Relaxed crystal structures

Ca4Ni3CoSi8O24 (P2), relaxed in r2SCAN+U:
{"group": "P2", "cell": {"a": 5.24, "b": 8.91, "c": 9.759, "beta": 105.36}, "sites": [["Ca", "1a", 0, 0, 0], ["Ca", "1b", 0, 0.9042, 0.5], ["Ca", "1c", 0.5, 0.4053, 0], ["Ca", "1d", 0.5, 0.5013, 0.5], ["Ni", "1a", 0, 0.6118, 0], ["Ni", "1b", 0, 0.2947, 0.5], ["Ni", "1c", 0.5, 0.7935, 0], ["Co", "1d", 0.5, 0.1123, 0.5], ["Si", "2e", 0.1915, 0.2967, 0.212], ["Si", "2e", 0.1911, 0.6091, 0.7131], ["Si", "2e", 0.3072, 0.1101, 0.7879], ["Si", "2e", 0.3088, 0.7946, 0.2864], ["O", "2e", 0.1071, 0.2217, 0.8525], ["O", "2e", 0.1089, 0.6827, 0.3509], ["O", "2e", 0.21, 0.454, 0.1385], ["O", "2e", 0.2107, 0.4518, 0.6396], ["O", "2e", 0.2186, 0.1161, 0.6174], ["O", "2e", 0.2232, 0.789, 0.1157], ["O", "2e", 0.2756, 0.292, 0.3827], ["O", "2e", 0.2768, 0.6157, 0.8838], ["O", "2e", 0.2902, 0.9519, 0.3597], ["O", "2e", 0.2905, 0.9523, 0.8613], ["O", "2e", 0.3935, 0.1848, 0.1491], ["O", "2e", 0.3912, 0.7213, 0.6491]]}

Ni3Si2O5(OH)4 (P31m), relaxed in r2SCAN+U:
{"group": "P31m", "cell": {"a": 5.3, "c": 7.282}, "sites": [["Ni", "3c", 0.3325, 0, 0.455], ["Si", "2b", "1/3", "2/3", 0.0767], ["O", "2b", "1/3", "2/3", 0.296], ["O", "3c", 0.5124, 0, 0.994], ["O", "3c", 0.6653, 0, 0.5896], ["O", "1a", 0, 0, 0.3067], ["H", "3c", 0.6553, 0, 0.7215], ["H", "1a", 0, 0, 0.1749]]}

MgNiO2 (R-3m), relaxed in r2SCAN+U:
{"group": "R-3m", "cell": {"a": 2.976, "c": 14.411}, "sites": [["Ni", "3a", 0, 0, 0], ["Mg", "3b", 0, 0, 0.5], ["O", "6c", 0, 0, 0.249]]}

LiNiRuO4 (Imma), relaxed in r2SCAN+U:
{"group": "Imma", "cell": {"a": 5.841, "b": 5.93, "c": 8.591}, "sites": [["Ru", "4a", 0, 0, 0], ["Ni", "4d", 0.25, 0.25, 0.75], ["Li", "4e", 0, 0.25, 0.3573], ["O", "8h", 0, 0.9777, 0.225], ["O", "8i", 0.2253, 0.25, 0.9986]]}

NiGaCrO4 (Imma), relaxed in r2SCAN+U:
{"group": "Imma", "cell": {"a": 5.81, "b": 5.868, "c": 8.302}, "sites": [["Cr", "4a", 0, 0, 0], ["Ni", "4d", 0.25, 0.25, 0.75], ["Ga", "4e", 0, 0.25, 0.3677], ["O", "8h", 0, 0.9931, 0.2386], ["O", "8i", 0.2362, 0.25, 1.0003]]}

NiCoGeO4 (Imma), relaxed in r2SCAN+U:
{"group": "Imma", "cell": {"a": 5.883, "b": 5.845, "c": 8.277}, "sites": [["Co", "4a", 0, 0, 0], ["Ni", "4d", 0.25, 0.25, 0.75], ["Ge", "4e", 0, 0.25, 0.3763], ["O", "8h", 0, 1.0005, 0.2522], ["O", "8i", 0.2534, 0.25, 0.9997]]}

Li3Ni2RuO6 (C2), relaxed in r2SCAN+U:
{"group": "C2", "cell": {"a": 5.109, "b": 8.745, "c": 5.081, "beta": 110.02}, "sites": [["Ru", "2a", 0, 0, 0], ["Ni", "2a", 0, 0.6693, 0], ["Ni", "2b", 0, 0.1768, 0.5], ["Li", "2a", 0, 0.3373, 0], ["Li", "2b", 0, 0.5013, 0.5], ["Li", "2b", 0, 0.8352, 0.5], ["O", "4c", 0.7671, 0.0087, 0.2363], ["O", "4c", 0.2359, 0.1582, 0.2405], ["O", "4c", 0.2385, 0.8405, 0.2412]]}

Li6MgNiCr6O14 (R-3), relaxed in r2SCAN+U:
{"group": "R-3", "cell": {"a": 7.698, "c": 14.389}, "sites": [["Ni", "3a", 0, 0, 0], ["Mg", "3b", 0, 0, 0.5], ["Cr", "18f", 0.1384, 0.4239, 0.9982], ["Li", "18f", 0.147, 0.4433, 0.5019], ["O", "6c", 0, 0, 0.2582], ["O", "18f", 0.146, 0.4363, 0.2568], ["O", "18f", 0.8639, 0.5803, 0.2557]]}

Li7GaCr6O14 (R-3), relaxed in r2SCAN+U:
{"group": "R-3", "cell": {"a": 7.681, "c": 14.379}, "sites": [["Ga", "3a", 0, 0, 0], ["Li", "3b", 0, 0, 0.5], ["Cr", "18f", 0.1436, 0.4285, 1], ["Li", "18f", 0.1425, 0.4284, 0.4998], ["O", "6c", 0, 0, 0.2578], ["O", "18f", 0.1435, 0.428, 0.2578], ["O", "18f", 0.8564, 0.5701, 0.2578]]}

Mg7NiMn6O14 (R-3), relaxed in r2SCAN+U:
{"group": "R-3", "cell": {"a": 8.039, "c": 15.034}, "sites": [["Ni", "3a", 0, 0, 0], ["Mg", "3b", 0, 0, 0.5], ["Mn", "18f", 0.1432, 0.4264, 0.0003], ["Mg", "18f", 0.1438, 0.4298, 0.5006], ["O", "6c", 0, 0, 0.2449], ["O", "18f", 0.1432, 0.4271, 0.2442], ["O", "18f", 0.8521, 0.5659, 0.2465]]}

Mg7NiMn6O14 (R-3), relaxed in HSE06:
{"group": "R-3", "cell": {"a": 8.022, "c": 14.999}, "sites": [["Ni", "3a", 0, 0, 0], ["Mg", "3b", 0, 0, 0.5], ["Mn", "18f", 0.1434, 0.4263, 0.0003], ["Mg", "18f", 0.1438, 0.4297, 0.5006], ["O", "6c", 0, 0, 0.2452], ["O", "18f", 0.1433, 0.4271, 0.2445], ["O", "18f", 0.852, 0.5658, 0.2468]]}

Mg7NiMn6O14 (P4mm), relaxed in r2SCAN+U:
{"group": "P4mm", "cell": {"a": 3.046, "c": 30.323}, "sites": [["Ni", "1a", 0, 0, 0.0006], ["O", "1b", 0.5, 0.5, -0.0002], ["Mn", "1b", 0.5, 0.5, 0.0715], ["O", "1a", 0, 0, 0.0709], ["Mn", "1a", 0, 0, 0.147], ["O", "1b", 0.5, 0.5, 0.1474], ["Mn", "1b", 0.5, 0.5, 0.2229], ["O", "1a", 0, 0, 0.2228], ["Mn", "1a", 0, 0, 0.2985], ["O", "1b", 0.5, 0.5, 0.2987], ["Mn", "1b", 0.5, 0.5, 0.3745], ["O", "1a", 0, 0, 0.3742], ["Mn", "1a", 0, 0, 0.4495], ["O", "1b", 0.5, 0.5, 0.4511], ["Mg", "1b", 0.5, 0.5, 0.5216], ["O", "1a", 0, 0, 0.5224], ["Mg", "1a", 0, 0, 0.5905], ["O", "1b", 0.5, 0.5, 0.5904], ["Mg", "1b", 0.5, 0.5, 0.6588], ["O", "1a", 0, 0, 0.6589], ["Mg", "1a", 0, 0, 0.7272], ["O", "1b", 0.5, 0.5, 0.7272], ["Mg", "1b", 0.5, 0.5, 0.7956], ["O", "1a", 0, 0, 0.7956], ["Mg", "1a", 0, 0, 0.8639], ["O", "1b", 0.5, 0.5, 0.864], ["Mg", "1b", 0.5, 0.5, 0.9326], ["O", "1a", 0, 0, 0.9322]]}
